Relaxed structures: amorphous SiO2/HfO2 with an oxide layer of 75% La and 25% Ta

Each slab has the added oxide between SiO2 below and HfO2 above. Learned potentials melted, quenched and relaxed it. DFT then relaxed only its middle, for up to 12 steps.

A slab (Hf24La6O110Si24Ta2), relaxed in r2SCAN:
166
Lattice="10.5 0 0 0 10.5 0 0 0 29" pbc="T T F"
O 0.204 5.249 5.033
O 2.096 7.242 5.166
O 9.776 2.42 5.288
O 7.091 1.838 5.433
O 10 7.893 5.388
O 7.37 8.236 5.371
O 4.869 7.239 5.502
O 8.949 10.359 5.497
Si 0.604 6.722 5.654
Si 8.625 1.405 5.92
Si 10.411 3.842 5.87
O 4.255 3.054 6.038
Si 3.409 7.758 6.011
Si 8.78 8.806 5.97
O 3.461 9.398 6.035
Si 6.324 7.329 6.224
Si 5.748 2.313 6.321
O 7.015 5.874 6.413
O 1.421 3.504 6.453
O 5.224 0.851 6.842
O 9.135 4.276 6.782
O 2.651 1.291 7.029
Si 2.862 2.906 6.959
Si 3.783 0.12 7.066
O 6.499 3.457 7.193
Si 7.624 4.631 7.237
O 0.657 6.54 7.271
O 3.221 7.095 7.489
O 8.755 1.414 7.563
O 8.639 8.682 7.618
O 6.136 8.044 7.687
Si 1.826 6.92 8.312
O 3.176 3.6 8.418
O 3.758 9.966 8.527
Si 7.291 8.768 8.578
O 7.843 4.937 8.801
O 7.026 10.352 8.825
Si 8.544 0.613 8.993
O 1.671 8.375 9.1
O 2.285 5.862 9.411
O 10.187 4.146 9.55
O 9.505 9.796 9.583
Si 9.073 5.313 9.745
O 9.791 6.796 9.68
Si 2.986 4.463 9.773
Si 2.896 9.271 9.766
O 7.635 8.01 9.958
O 8.577 1.592 10.221
Si 9.283 8.298 10.243
O 0.904 1.746 10.538
O 4.389 4.35 10.572
O 3.843 8.26 10.615
Si 0.461 3.293 10.686
O 1.903 3.977 10.865
O 2.313 10.249 10.976
O 6.069 2.206 11.128
O 8.366 5.156 11.226
O 3.569 1.96 11.255
Si 2.148 1.3 11.521
Si 4.776 3.022 11.484
O 9.379 8.351 11.827
La 7.395 0.624 11.95
O 5.915 9.221 11.954
O 10.138 3.401 12.068
Si 4.596 8.31 12.055
Si 8.841 4.221 12.494
O 5.101 6.824 12.532
La 7.492 7.221 12.71
O 7.76 3.093 12.97
O 4.875 3.588 13.042
O 1.811 1.714 13.127
O 3.653 8.818 13.299
O 1.67 4.529 13.523
O 8.909 5.335 13.629
O 7.439 9.148 14.004
O 9.433 0.359 14.053
La 3.568 5.568 14.081
O 6.004 1.251 14.21
Si 1.594 3.058 14.197
Ta 6.421 3.026 14.307
La 1.593 9.075 14.479
Si 8.833 9.481 14.725
O 9.861 8.234 14.768
O 0.085 2.954 14.85
O 5.672 4.736 15.061
La 5.264 9.614 15.155
O 7.66 6.751 15.388
O 2.608 3.204 15.481
La 10.073 5.801 15.541
O 1.901 6.886 15.54
O 4.784 7.254 15.665
O 7.581 3.035 15.776
Hf 9.882 1.388 15.854
O 0.79 0.066 15.998
O 3.24 9.748 16.058
Ta 6.166 6.162 16.178
O 8.473 10.115 16.198
O 3.695 5.137 17.341
O 9.067 4.732 17.357
O 6.248 8.962 17.447
O 0.92 1.945 17.481
O 1.09 5.157 17.529
Hf 2.238 0.104 17.599
O 3.519 1.707 17.576
Hf 2.327 6.778 17.573
O 6.325 1.612 17.729
O 8.888 1.691 17.667
Hf 2.481 3.449 17.658
O 6.404 5.104 17.741
O 1.389 8.614 17.737
Hf 7.665 3.385 17.971
Hf 7.558 10.475 17.987
O 9.364 7.024 18.715
O 3.907 7.133 18.806
O 3.883 10.199 18.97
Hf 4.878 1.637 19.132
Hf 10.196 5.178 19.08
O 9.163 10.116 19.09
Hf 10.325 1.771 19.203
Hf 4.964 5.225 19.18
Hf 5.199 8.634 19.18
Hf 10.478 8.55 19.185
O 3.832 3.476 19.27
O 1.162 0.094 19.523
O 1.139 3.419 19.54
O 9.051 3.43 19.5
O 6.329 3.421 19.606
O 1.239 6.786 19.599
O 6.248 6.893 19.698
O 6.381 10.408 19.683
O 5.212 1.661 21.272
O 10.464 1.662 21.271
O 5.212 5.162 21.274
O 10.463 5.161 21.269
O 5.213 8.661 21.27
O 10.462 8.667 21.27
O 2.491 1.666 21.465
O 7.741 1.659 21.471
O 2.491 5.165 21.467
O 7.739 5.158 21.467
O 2.49 8.667 21.463
O 7.74 8.663 21.469
Hf 1.377 3.415 21.754
Hf 6.625 3.408 21.757
Hf 1.377 6.916 21.751
Hf 6.626 6.91 21.756
Hf 1.374 10.416 21.752
Hf 6.626 10.411 21.757
Hf 3.96 1.662 22.857
Hf 9.214 1.66 22.859
Hf 3.962 5.163 22.859
Hf 9.213 5.16 22.854
Hf 3.96 8.664 22.854
Hf 9.213 8.663 22.857
O 0.008 3.414 23.227
O 5.257 3.411 23.231
O 0.009 6.915 23.224
O 5.259 6.915 23.23
O 0.004 10.416 23.226
O 5.251 10.411 23.224
O 2.815 3.415 23.283
O 8.066 3.412 23.284
O 2.817 6.916 23.278
O 8.068 6.91 23.279
O 2.81 10.415 23.282
O 8.062 10.412 23.29

A slab (Hf24La6O110Si24Ta2), relaxed in r2SCAN:
166
Lattice="10.5 0 0 0 10.5 0 0 0 30" pbc="T T F"
O 7.592 0.254 5.487
O 5.003 0.852 5.477
O 8.409 8.034 5.492
O 10.147 10.115 5.713
O 2.281 0.068 5.763
O 4.732 4.597 5.927
O 7.334 5.437 5.864
O 6.743 2.852 6.032
Si 8.635 9.6 6.014
Si 6.46 1.243 6.147
O 3.147 2.494 6.23
O 2.041 4.934 6.2
Si 3.574 0.929 6.275
O 9.927 5.965 6.297
Si 8.407 6.592 6.322
Si 6.264 4.363 6.482
Si 3.355 4.049 6.615
Si 0.918 10.482 6.661
Si 0.693 5.272 7.068
O 0.814 1.424 7.384
O 8.428 9.501 7.623
O 6.341 0.931 7.739
O 0.218 3.897 7.733
O 3.861 0.274 7.751
O 7.872 6.981 7.814
O 5.873 8.886 7.93
O 0.94 9.397 7.865
O 6.105 4.55 8.114
O 3.555 4.084 8.241
O 1.153 6.205 8.296
Si 7.405 8.448 8.319
Si 5.293 10.36 8.392
Si 0.314 2.493 8.474
O 9.287 2.164 8.867
Si 4.897 4.13 9.154
Si 0.681 9.378 9.493
O 5.4 2.676 9.701
O 1.192 2.754 9.832
Si 0.91 6.495 9.863
O 0.017 7.904 9.91
O 5.273 0.09 9.972
O 7.353 8.414 9.956
O 10.111 0.011 10.126
O 2.201 9.385 10.083
Si 9.106 1.378 10.272
O 4.642 8.02 10.381
O 7.551 1.15 10.48
O 4.556 4.966 10.477
O 0.21 5.171 10.518
Si 5.942 1.442 10.592
O 2.239 6.887 10.755
Si 3.13 8.305 10.902
Si 0.468 3.603 11.043
Si 6.162 7.934 11.04
O 9.637 2.589 11.303
O 6.495 6.354 11.313
Si 5.346 5.335 11.882
O 5.482 1.556 12.103
La 9.113 8.575 12.416
O 6.45 8.658 12.423
O 3.348 8.846 12.411
O 1.04 3.744 12.511
O 6.109 4.05 12.506
O 0.778 9.071 12.677
O 8.623 0.331 12.93
O 4.333 6.044 12.917
Si 5.741 2.647 13.305
Si 2.142 9.13 13.522
La 1.988 5.687 13.603
O 9.972 6.664 13.679
La 9.392 2.907 13.866
O 7.086 2.17 14.07
O 4.412 2.768 14.161
O 2.387 7.812 14.517
O 2.394 10.342 14.518
Ta 7.756 0.123 14.593
La 5.244 7.954 14.55
O 8.551 8.931 14.736
O 7.039 6.668 14.946
O 6.002 10.124 14.893
O 0.703 1.958 15.107
Ta 8.867 6.444 15.221
O 9.022 4.608 15.269
La 3.171 1.751 15.715
O 2.21 5.09 15.722
O 8.823 1.243 15.784
Si 10.338 1.521 16.397
La 1.869 8.837 16.69
O 4.117 6.635 16.801
O 9.657 7.005 16.815
Si 3.305 5.203 16.892
O 3.677 10.273 16.948
O 4.06 3.756 16.988
O 0.245 0.158 17.175
O 10.437 2.747 17.407
O 2.823 5.362 18.5
O 5.601 1.591 18.605
O 3.018 1.704 18.667
O 8.216 5.137 18.695
O 0.364 8.536 18.678
O 5.532 8.638 18.651
O 8.307 8.669 18.702
O 8.568 1.555 18.815
O 0.238 5.197 18.771
O 2.988 8.544 18.755
O 5.405 5.123 18.869
Hf 9.587 6.866 18.935
Hf 9.561 10.229 18.949
Hf 4.388 10.371 18.865
Hf 4.49 3.267 18.989
Hf 9.532 3.554 18.962
Hf 4.438 6.937 19.002
O 0.645 0.046 20.174
Hf 7.054 1.583 20.219
O 0.631 3.226 20.228
Hf 1.679 5.167 20.21
Hf 6.964 8.643 20.237
Hf 1.884 1.655 20.292
Hf 6.935 5.137 20.265
Hf 1.701 8.605 20.276
O 5.907 10.393 20.428
O 5.931 3.291 20.466
O 0.591 6.894 20.518
O 5.862 6.929 20.504
O 3.177 3.457 20.63
O 3.176 10.378 20.641
O 8.409 3.406 20.707
O 3.138 6.829 20.659
O 8.387 6.881 20.66
O 8.444 10.314 20.715
O 2.027 1.628 22.346
O 2.024 5.132 22.35
O 2.022 8.623 22.346
O 7.276 1.632 22.357
O 7.271 5.134 22.363
O 7.27 8.627 22.359
O 4.556 1.627 22.547
O 4.554 5.128 22.544
O 9.803 1.629 22.551
O 9.8 5.129 22.551
O 4.551 8.625 22.552
O 9.799 8.625 22.555
Hf 3.44 3.377 22.828
Hf 8.688 3.378 22.843
Hf 3.437 6.876 22.831
Hf 8.684 6.877 22.845
Hf 3.442 10.376 22.829
Hf 8.691 10.377 22.84
Hf 0.78 1.625 23.934
Hf 6.025 1.626 23.941
Hf 0.775 5.126 23.936
Hf 6.02 5.126 23.944
Hf 0.779 8.623 23.936
Hf 6.024 8.625 23.944
O 2.074 3.373 24.303
O 7.32 3.374 24.318
O 2.074 6.879 24.31
O 7.32 6.881 24.323
O 2.073 10.374 24.3
O 7.32 10.379 24.312
O 4.877 3.379 24.36
O 10.133 3.379 24.365
O 4.877 6.873 24.363
O 10.131 6.874 24.367
O 4.878 10.378 24.363
O 10.133 10.377 24.363

A slab (Hf24La6O110Si24Ta2), relaxed in r2SCAN:
166
Lattice="10.5 0 0 0 10.5 0 0 0 30" pbc="T T F"
O 1.678 7.81 5.413
O 2.26 10.498 5.646
O 1.025 2.388 5.855
O 1.518 5.007 5.911
O 9.948 6.637 5.878
O 4.038 8.484 6.065
O 7.526 5.428 6.184
Si 1.042 6.544 6.194
Si 2.509 8.99 6.171
Si 2.102 1.363 6.521
O 3.497 2.172 6.511
O 5.216 6.1 6.546
O 5.747 3.474 6.586
Si 0.705 3.779 6.63
O 9.637 4.157 6.604
O 5.687 0.768 6.671
Si 9.001 5.64 6.732
Si 6.244 4.941 7.031
Si 4.978 2.168 7.125
Si 4.938 7.596 7.073
O 6.199 8.6 7.346
O 2.074 9.091 7.724
O 1.365 6.654 7.793
Si 6.011 10.142 7.812
O 1.629 1.094 8.069
O 0.963 3.523 8.233
O 8.922 6.267 8.224
O 4.189 7.248 8.442
O 7.383 0.137 8.48
O 9.574 1.588 8.529
O 6.573 4.87 8.638
Si 1.471 7.997 8.719
O 4.911 2.234 8.768
O 4.709 10.22 8.838
Si 0.591 2.062 8.873
O 10.448 8.305 9.146
Si 8.236 1.189 9.348
Si 9.469 7.037 9.535
O 7.407 2.529 9.61
Si 4.567 1.019 9.8
Si 6.924 4.019 9.997
Si 3.857 7.405 10.018
O 2.301 7.818 10.072
O 8.157 7.605 10.344
O 3.16 1.01 10.534
O 0.847 2.127 10.453
O 8.71 0.375 10.64
O 4.089 5.971 10.644
O 10.228 6.036 10.59
O 3.054 3.582 10.802
O 8.156 4.589 10.85
O 5.673 1.068 11.028
O 4.604 8.512 10.963
O 5.678 4.001 11.051
Si 2.286 2.211 11.221
Si 4.171 4.564 11.42
Si 9.412 5.152 11.738
Si 7.954 7.606 11.947
Si 9.009 10.489 12.152
O 6.402 7.451 12.435
O 0.094 10.47 12.445
Si 5.02 8.368 12.523
O 8.363 9.051 12.509
O 10.183 4.137 12.667
O 8.646 6.332 12.659
Ta 6.166 0.993 12.826
O 2.169 2.05 12.779
O 8.061 1.081 12.977
O 3.996 4.828 12.987
O 5.437 9.809 13.183
O 4.102 7.545 13.504
O 0.655 7.987 13.58
O 5.532 2.319 13.842
Si 0.48 9.552 13.823
La 0.541 2.288 14.182
La 5.807 5.707 14.182
La 2.152 6.42 14.302
O 1.824 10.216 14.463
O 9.728 10.122 14.705
O 1.757 4.027 15.039
O 7.173 4.444 15.648
O 3.954 5.429 15.916
O 6.638 0.333 15.966
La 5.741 2.717 16.244
O 6.127 6.838 16.159
O 3.172 8.137 16.324
Hf 2.117 9.885 16.428
O 8.906 7.046 16.526
La 8.61 9.343 16.472
O 0.979 1.227 16.551
O 1.266 6.05 16.636
Ta 2.373 4.309 16.803
O 4.099 0.282 16.861
O 0.469 8.805 16.928
Si 5.627 10.34 17.134
O 3.648 2.876 17.233
Hf 7.515 5.674 17.191
Hf 4.377 6.943 17.364
O 5.892 8.888 17.726
Hf 0.025 7.004 17.805
O 1.055 3.587 17.892
O 6.955 3.599 18.208
O 5.965 1.01 18.326
O 9.337 0.323 18.413
O 3.12 5.401 18.364
O 9.271 5.442 18.4
Hf 0.673 1.592 18.473
O 2.213 10.493 18.49
O 6.012 6.074 18.617
Hf 3.851 1.401 18.939
O 8.455 8.195 19.039
Hf 7.785 1.704 19.247
O 9.598 2.645 19.235
O 3.824 8.019 19.248
O 0.692 8.123 19.566
O 2.194 2.333 19.679
O 4.561 3.042 19.843
Hf 2.681 4.311 20.042
Hf 6.043 4.407 20.023
La 6.212 8.181 20.009
Hf 9.568 9.49 20.024
Hf 9.36 4.415 20.108
Hf 2.426 9.185 20.055
O 0.714 0.14 20.529
O 4.046 0.082 20.454
O 7.798 0.095 20.523
O 0.772 5.095 20.495
O 7.565 3.021 20.62
O 7.71 5.595 20.624
O 4.303 5.436 20.668
O 2.483 4.176 22.21
O 5.986 4.177 22.212
O 9.486 4.178 22.213
O 2.485 9.427 22.199
O 5.982 9.429 22.2
O 9.485 9.432 22.198
O 2.484 1.453 22.394
O 5.984 1.453 22.397
O 9.484 1.458 22.395
O 2.485 6.7 22.405
O 5.986 6.701 22.403
O 9.485 6.703 22.393
Hf 0.734 0.338 22.681
Hf 4.233 0.337 22.68
Hf 7.734 0.34 22.68
Hf 0.734 5.586 22.694
Hf 4.235 5.587 22.695
Hf 7.735 5.586 22.695
Hf 2.485 2.919 23.79
Hf 5.984 2.919 23.792
Hf 9.485 2.919 23.793
Hf 2.485 8.175 23.786
Hf 5.986 8.176 23.786
Hf 9.485 8.174 23.78
O 7.731 9.465 24.149
O 0.734 1.77 24.212
O 4.233 1.77 24.21
O 7.734 1.77 24.214
O 0.736 4.212 24.166
O 4.233 4.212 24.164
O 7.733 4.212 24.168
O 0.73 7.025 24.215
O 4.235 7.025 24.218
O 7.738 7.026 24.215
O 0.733 9.465 24.152
O 4.233 9.466 24.153

A slab (Hf24La6O110Si24Ta2), relaxed in r2SCAN:
166
Lattice="10.5 0 0 0 10.5 0 0 0 30" pbc="T T F"
O 5.72 2.302 5.445
O 0.426 2.668 5.38
O 3.056 2.138 5.502
O 8.345 2.953 5.532
O 6.562 4.777 6.011
Si 6.883 3.196 6.14
Si 9.728 3.36 6.241
Si 4.426 1.811 6.293
Si 1.737 2.535 6.336
O 4.343 6.039 6.335
O 10.031 4.957 6.366
O 3.531 8.483 6.413
O 1.696 6.511 6.514
O 4.562 0.267 6.67
Si 3.181 6.99 6.915
O 1.871 3.975 7.104
Si 5.746 5.693 7.06
Si 0.891 5.282 7.206
O 1.403 1.349 7.412
O 6.633 6.939 7.548
Si 4.098 9.515 7.536
O 4.299 2.592 7.716
O 6.863 2.815 7.735
O 9.836 2.84 7.795
O 9.449 0.381 8.27
Si 0.095 1.511 8.367
O 5.412 4.876 8.421
O 5.341 8.984 8.425
Si 5.512 3.273 8.535
O 3.284 7.019 8.55
O 7.892 8.933 8.597
O 0.522 5.616 8.744
O 2.936 9.624 8.688
Si 6.588 8.017 8.752
Si 8.665 10.074 9.442
Si 2.695 8.228 9.51
O 1.131 7.849 9.78
O 0.412 1.731 9.915
O 7.49 0.542 9.99
O 3.014 2.198 10.149
O 5.465 2.982 10.119
Si 0.51 6.386 10.154
O 6.232 7.54 10.241
O 9.43 6.382 10.537
O 9.573 9.584 10.744
Si 1.693 1.591 10.844
Si 4.391 2.181 11.02
O 3.365 8.41 10.977
O 2.084 0.106 11.213
O 5.067 0.71 11.236
Si 6.7 0.522 11.397
O 1.24 5.796 11.498
Si 6.445 7.862 11.804
O 6.861 9.459 11.996
Si 8.902 6.32 12.068
Si 2.597 9.348 12.083
O 1.26 2.36 12.205
O 7.323 6.561 12.185
O 7.234 1.679 12.335
Si 10.079 9.168 12.274
O 3.9 2.824 12.436
O 1.143 8.72 12.482
O 9.394 7.755 12.726
O 9.258 5.085 13.016
O 3.225 6.509 12.978
O 5.35 7.772 12.974
Si 1.783 5.811 13.066
Si 2.454 2.809 13.264
O 3.353 9.662 13.448
O 9.754 10.313 13.362
La 9.153 2.321 13.475
O 2.057 4.316 13.606
Si 4.53 6.695 13.901
O 5.329 5.275 14.043
O 0.985 6.493 14.272
O 2.402 1.899 14.539
La 5.654 9.986 14.553
O 7.731 0.697 14.735
O 5.111 1.901 14.67
Ta 5.781 3.585 14.886
O 7.635 8.441 15.018
La 9.297 6.455 15.138
O 7.58 3.446 15.273
O 4.223 7.485 15.253
Ta 8.85 9.788 15.321
La 2.141 8.712 15.357
O 10.078 2.48 15.519
O 10.357 8.565 15.559
O 4.926 3.826 16.468
La 3.331 1.822 16.578
O 4.816 10.37 16.686
O 9.006 5.068 16.888
O 1.855 0.019 16.968
Hf 9.028 3.033 17.002
O 8.535 10.185 17.06
O 9.475 1.612 18.418
O 7.365 3.601 18.503
La 5.07 5.053 18.509
O 2.888 3.593 18.554
O 10.366 3.873 18.642
O 3.076 6.272 18.619
O 6.992 6.324 18.628
O 10.431 6.486 18.698
O 3.315 8.89 18.669
O 6.846 8.961 18.701
Hf 5.109 10.019 18.659
O 10.356 9.388 18.944
Hf 1.731 10.207 18.927
Hf 8.671 5.314 18.983
O 3.671 0.977 19.077
O 6.502 0.971 19.13
Hf 8.437 10.372 19.061
Hf 1.491 5.204 19.158
O 1.372 1.345 20.085
Hf 3.13 2.534 20.219
Hf 10.194 2.486 20.196
Hf 7.002 2.553 20.226
Hf 3.341 7.61 20.271
Hf 6.815 7.646 20.251
Hf 10.342 7.826 20.282
O 5.07 6.538 20.41
O 5.066 3.398 20.478
O 8.64 6.626 20.538
O 8.589 1.296 20.664
O 1.518 3.836 20.74
O 8.613 3.924 20.689
O 1.551 6.536 20.66
O 1.67 9.059 20.716
O 5.049 9.107 20.657
O 8.524 9.089 20.716
O 3.319 2.682 22.377
O 6.827 2.679 22.38
O 10.317 2.682 22.38
O 3.318 7.934 22.37
O 6.822 7.929 22.372
O 10.317 7.933 22.369
O 3.316 5.206 22.573
O 6.819 5.206 22.572
O 10.315 5.207 22.572
O 3.321 10.46 22.566
O 6.82 10.457 22.561
O 10.317 10.46 22.564
Hf 1.567 9.345 22.85
Hf 8.568 9.339 22.85
Hf 1.565 4.092 22.863
Hf 5.067 4.094 22.864
Hf 8.567 4.089 22.867
Hf 5.069 9.343 22.853
Hf 3.32 1.429 23.959
Hf 6.821 1.422 23.959
Hf 10.317 1.425 23.959
Hf 3.315 6.682 23.956
Hf 6.818 6.679 23.958
Hf 10.316 6.681 23.956
O 1.569 2.719 24.334
O 5.067 2.72 24.333
O 8.568 2.716 24.342
O 1.564 7.973 24.322
O 5.064 7.974 24.328
O 8.568 7.971 24.328
O 1.568 0.278 24.378
O 5.072 0.278 24.382
O 8.566 0.273 24.38
O 1.565 5.532 24.386
O 5.067 5.534 24.386
O 8.565 5.53 24.389

A slab (Hf24La6O110Si24Ta2), relaxed in r2SCAN:
166
Lattice="10.5 0 0 0 10.5 0 0 0 30" pbc="T T F"
O 8.34 2.939 5.355
O 9.342 5.638 5.594
O 2.795 9.296 5.785
O 4.373 0.968 5.943
O 0.24 7.899 5.918
O 0.444 3.66 5.953
Si 9.357 4.074 6.041
O 2.63 5.498 6.059
O 7.881 7.636 6.315
O 5.598 9.187 6.365
O 5.832 3.13 6.483
Si 9.432 7.019 6.462
Si 4.148 9.952 6.49
O 2.979 3.093 6.56
Si 1.805 4.212 6.685
O 5.072 6.774 6.652
Si 1.552 8.604 6.658
Si 4.413 2.364 6.791
Si 7.42 2.819 6.763
Si 6.339 7.835 6.929
Si 3.541 6.37 7.107
O 8.438 3.956 7.439
O 2.469 7.542 7.522
O 0.802 9.751 7.521
O 7.462 1.465 7.696
O 9.897 6.681 8.002
O 1.189 4.68 8.141
O 3.784 10.035 8.083
O 4.423 2.023 8.38
O 3.766 5.393 8.382
O 6.7 7.83 8.507
O 9.77 1.144 8.747
Si 0.62 0.262 8.761
O 1.883 1.278 8.761
Si 3.447 0.871 8.944
Si 0.252 5.694 9.002
Si 8.202 1.289 9.151
Si 4.344 5.16 9.906
O 0.974 6.9 9.91
O 7.782 0.013 10.024
O 7.789 2.58 9.986
O 5.642 4.144 10.014
Si 6.465 7.234 9.988
O 0.888 9.754 10.015
O 9.927 4.864 10.131
O 7.702 6.233 10.185
O 5.017 6.615 10.264
O 9.283 8.415 10.417
O 3.767 0.674 10.525
Si 0.386 8.305 10.539
O 3.142 4.739 10.848
Si 6.768 3.412 10.925
Si 8.054 9.289 11.046
O 6.649 8.447 11.051
Si 8.747 5.492 11.168
O 7.804 4.327 11.789
O 6.052 2.485 12.006
Si 3.451 0.354 12.074
O 0.907 8.259 12.071
La 1.454 5.183 12.271
O 9.569 6.264 12.279
O 3.359 9.24 12.251
O 2.111 1.103 12.58
O 8.306 9.54 12.595
Si 2.283 8.324 13.037
O 4.708 0.658 13.091
O 2.715 6.812 13.238
Si 5.746 1.923 13.482
O 1.461 3.423 13.729
Si 1.411 1.829 13.89
O 10.344 1.266 13.986
O 6.968 1.093 14.144
La 9.79 8.304 14.074
La 6.26 9.231 14.101
O 1.582 9.021 14.311
O 5.028 2.972 14.439
O 6.436 6.8 14.727
O 10.012 6.292 15.028
Ta 8.905 1.16 15.242
O 2.257 1.44 15.227
O 4.263 8.555 15.238
O 8.342 9.794 15.314
O 8.217 2.85 15.627
O 2.932 5.617 15.814
Hf 4.828 6.681 15.81
La 3.628 3.241 16.135
La 8.058 4.999 16.139
Hf 1.055 6.122 16.29
La 2.572 9.874 16.313
O 10.022 1.048 16.729
O 0.687 8.088 16.734
O 10.479 4.562 16.843
O 5.439 4.953 16.877
O 5.785 7.791 17.231
O 4.454 1.057 17.363
O 1.32 6.206 18.419
O 3.594 9.268 18.439
O 1.249 10.045 18.445
O 1.393 2.825 18.464
O 7.462 4.643 18.533
O 9.298 6.483 18.547
O 3.954 6.428 18.635
Hf 0.031 8.16 18.623
O 9.25 9.798 18.622
Hf 10.458 1.16 18.744
O 9.314 2.845 18.701
O 4.248 3.128 18.741
Si 4.9 1.567 18.814
Hf 0.049 4.492 18.829
Ta 5.09 8.189 18.891
Hf 5.397 4.94 19.005
O 6.451 1.751 19.264
O 6.226 9.559 19.515
O 6.204 6.803 19.74
Hf 2.566 2.91 20.118
Hf 7.82 3.011 20.066
Hf 8.01 6.137 20.112
Hf 2.566 6.346 20.117
Hf 2.489 9.852 20.075
O 4.01 1.053 20.168
O 1.334 8.116 20.199
Hf 8.029 9.852 20.156
O 1.415 1.15 20.39
O 1.429 4.58 20.372
O 9.02 1.109 20.538
O 9.281 4.583 20.598
O 3.911 4.711 20.608
O 3.896 8.115 20.645
O 8.933 8.079 20.575
O 6.578 4.462 20.694
O 8.02 2.849 22.246
O 8.02 6.349 22.246
O 8.019 9.851 22.247
O 2.768 2.85 22.256
O 2.769 6.349 22.257
O 2.768 9.851 22.257
O 0.047 2.846 22.446
O 0.047 6.347 22.444
O 5.294 6.344 22.449
O 0.045 9.845 22.448
O 5.294 2.845 22.451
O 5.294 9.845 22.451
Hf 4.181 1.096 22.743
Hf 9.433 1.096 22.731
Hf 4.181 4.595 22.742
Hf 9.433 4.596 22.731
Hf 4.182 8.095 22.741
Hf 9.434 8.095 22.73
Hf 1.516 2.845 23.839
Hf 6.77 2.844 23.833
Hf 1.515 6.345 23.838
Hf 6.77 6.344 23.832
Hf 1.516 9.844 23.839
Hf 6.77 9.844 23.833
O 2.81 1.099 24.215
O 8.063 1.098 24.203
O 2.81 4.595 24.214
O 8.063 4.597 24.201
O 2.811 8.098 24.213
O 8.062 8.097 24.201
O 0.369 1.095 24.259
O 5.623 1.094 24.264
O 0.369 4.596 24.26
O 5.623 4.595 24.264
O 0.368 8.094 24.261
O 5.622 8.094 24.264
